Relaxed crystal structures

InSbSe4 (P2/m), relaxed in optB86b-vdW:
{"group": "P2/m", "cell": {"a": 5.455, "b": 3.949, "c": 6.97, "beta": 84.44}, "sites": [["In", "1a", 0, 0, 0], ["Sb", "1f", 0, 0.5, 0.5], ["Se", "2m", 0.2896, 0, 0.6579], ["Se", "2n", 0.2993, 0.5, 0.1476]]}

ThSbTe (P4/nmm), relaxed in optB86b-vdW:
{"group": "P4/nmm", "origin": 2, "cell": {"a": 4.417, "c": 9.122}, "sites": [["Th", "2c", 0.25, 0.25, 0.2663], ["Sb", "2a", 0.75, 0.25, 0], ["Te", "2c", 0.25, 0.25, 0.6305]]}

PdSbSe (P213), relaxed in optB86b-vdW:
{"group": "P2_13", "cell": {"a": 6.38}, "sites": [["Pd", "4a", 0.2541, 0.2541, 0.2541], ["Sb", "4a", 0.6256, 0.6256, 0.6256], ["Se", "4a", 0.8691, 0.8691, 0.8691]]}

Pt3Sb2 (Ibam), relaxed in optB86b-vdW:
{"group": "Ibam", "cell": {"a": 6.519, "b": 11.078, "c": 5.369}, "sites": [["Pt", "4a", 0, 0, 0.25], ["Pt", "8j", 0.1293, 0.3922, 0], ["Sb", "8j", 0.2382, 0.1563, 0]]}

AuSb2 (Pa-3), relaxed in optB86b-vdW:
{"group": "Pa-3", "cell": {"a": 6.744}, "sites": [["Au", "4a", 0, 0, 0], ["Sb", "8c", 0.376, 0.376, 0.376]]}

PdSbSe (P213), relaxed in LDA:
{"group": "P2_13", "cell": {"a": 6.264}, "sites": [["Pd", "4a", 0.256, 0.256, 0.256], ["Sb", "4a", 0.6238, 0.6238, 0.6238], ["Se", "4a", 0.8686, 0.8686, 0.8686]]}

BaSb3 (C2/m), relaxed in optB86b-vdW:
{"group": "C2/m", "cell": {"a": 10.796, "b": 8.49, "c": 6.478, "beta": 112.49}, "sites": [["Ba", "4i", 0.1647, 0, 0.3198], ["Sb", "4i", 0.4843, 0, 0.769], ["Sb", "8j", 0.1381, 0.2166, 0.7952]]}

PrAuSb2 (P4/nmm), relaxed in optB86b-vdW:
{"group": "P4/nmm", "origin": 2, "cell": {"a": 4.443, "c": 10.28}, "sites": [["Pr", "2c", 0.25, 0.25, 0.2523], ["Au", "2a", 0.75, 0.25, 0], ["Sb", "2b", 0.75, 0.25, 0.5], ["Sb", "2c", 0.25, 0.25, 0.8222]]}

RhSb2 (P21/c), relaxed in optB86b-vdW:
{"group": "P2_1/c", "cell": {"a": 6.669, "b": 6.613, "c": 6.746, "beta": 116.49}, "sites": [["Rh", "4e", 0.228, -0.0006, 0.2123], ["Sb", "4e", 0.1556, 0.1385, 0.8242], ["Sb", "4e", 0.3493, 0.6369, 0.1268]]}

Li3HoSb2 (P-3m1), relaxed in optB86b-vdW:
{"group": "P-3m1", "cell": {"a": 4.503, "c": 7.085}, "sites": [["Li", "1a", 0, 0, 0], ["Li", "2d", "1/3", "2/3", 0.1503], ["Ho", "1b", 0, 0, 0.5], ["Sb", "2d", "1/3", "2/3", 0.7468]]}

TmPtSb (F-43m), relaxed in optB86b-vdW:
{"group": "F-43m", "cell": {"a": 6.517}, "sites": [["Tm", "4a", 0, 0, 0], ["Pt", "4c", 0.25, 0.25, 0.25], ["Sb", "4b", 0.5, 0.5, 0.5]]}
